Relaxed crystal structures

K4Re2OCl10 (I4/mmm), relaxed in r2SCAN:
{"group": "I4/mmm", "cell": {"a": 7.055, "c": 17.841}, "sites": [["K", "4c", 0, 0.5, 0], ["K", "4d", 0, 0.5, 0.25], ["Re", "4e", 0, 0, 0.1052], ["O", "2a", 0, 0, 0], ["Cl", "4e", 0, 0, 0.24], ["Cl", "16m", 0.239, 0.239, 0.1109]]}

MgReO4 (C2/m), relaxed in r2SCAN:
{"group": "C2/m", "cell": {"a": 9.414, "b": 5.785, "c": 4.718, "beta": 92.97}, "sites": [["Re", "4g", 0, 0.2279, 0], ["Mg", "4i", 0.2652, 0, 0.4872], ["O", "8j", 0.1394, 0.2413, 0.2802], ["O", "4i", 0.1083, 0, 0.7897], ["O", "4i", 0.4112, 0, 0.1804]]}

ReO(PO4) (C2/c), relaxed in r2SCAN:
{"group": "C2/c", "cell": {"a": 7.358, "b": 7.283, "c": 7.239, "beta": 119.84}, "sites": [["Re", "4a", 0, 0, 0], ["P", "4e", 0, 0.381, 0.25], ["O", "4e", 0, 0.9417, 0.25], ["O", "8f", 0.007, 0.2622, 0.4289], ["O", "8f", 0.1903, 0.4917, 0.8415]]}

TaReO2(PO4)2 (P-1), relaxed in r2SCAN:
{"group": "P-1", "cell": {"a": 5.169, "b": 5.251, "c": 7.37, "alpha": 110.53, "beta": 110.71, "gamma": 90.1}, "sites": [["Re", "1a", 0, 0, 0], ["Ta", "1b", 0, 0, 0.5], ["P", "2i", 0.6128, 0.3635, 0.2425], ["O", "2i", 0.0709, 0.9396, 0.2486], ["O", "2i", 0.7189, 0.2366, 0.4096], ["O", "2i", 0.7164, 0.2398, 0.0643], ["O", "2i", 0.7088, 0.6784, 0.8455], ["O", "2i", 0.2914, 0.3262, 0.6532]]}

Re2O(PO4)2F (C2), relaxed in r2SCAN:
{"group": "C2", "cell": {"a": 7.375, "b": 7.221, "c": 7.448, "beta": 120.73}, "sites": [["Re", "4c", 0.0002, 0.5, 0.7639], ["O", "2a", 0, 0.585, 0], ["F", "2b", 0, 0.4156, 0.5], ["P", "2a", 0, 0.1131, 0], ["P", "2b", 0, 0.8755, 0.5], ["O", "4c", 0.1913, -0.0169, 0.0925], ["O", "4c", 0.808, 1.0049, 0.4159], ["O", "4c", -0.0066, 0.2338, 0.8274], ["O", "4c", 1.0158, 0.7588, 0.6788]]}

NbReO2(PO4)2 (P-1), relaxed in r2SCAN:
{"group": "P-1", "cell": {"a": 5.155, "b": 5.272, "c": 7.351, "alpha": 110.73, "beta": 110.39, "gamma": 89.74}, "sites": [["Re", "1a", 0, 0, 0], ["Nb", "1b", 0, 0, 0.5], ["P", "2i", 0.6107, 0.3657, 0.2428], ["O", "2i", 0.0698, 0.9421, 0.247], ["O", "2i", 0.7188, 0.2375, 0.4089], ["O", "2i", 0.7174, 0.2367, 0.0639], ["O", "2i", 0.7094, 0.6757, 0.8462], ["O", "2i", 0.2928, 0.3268, 0.6549]]}
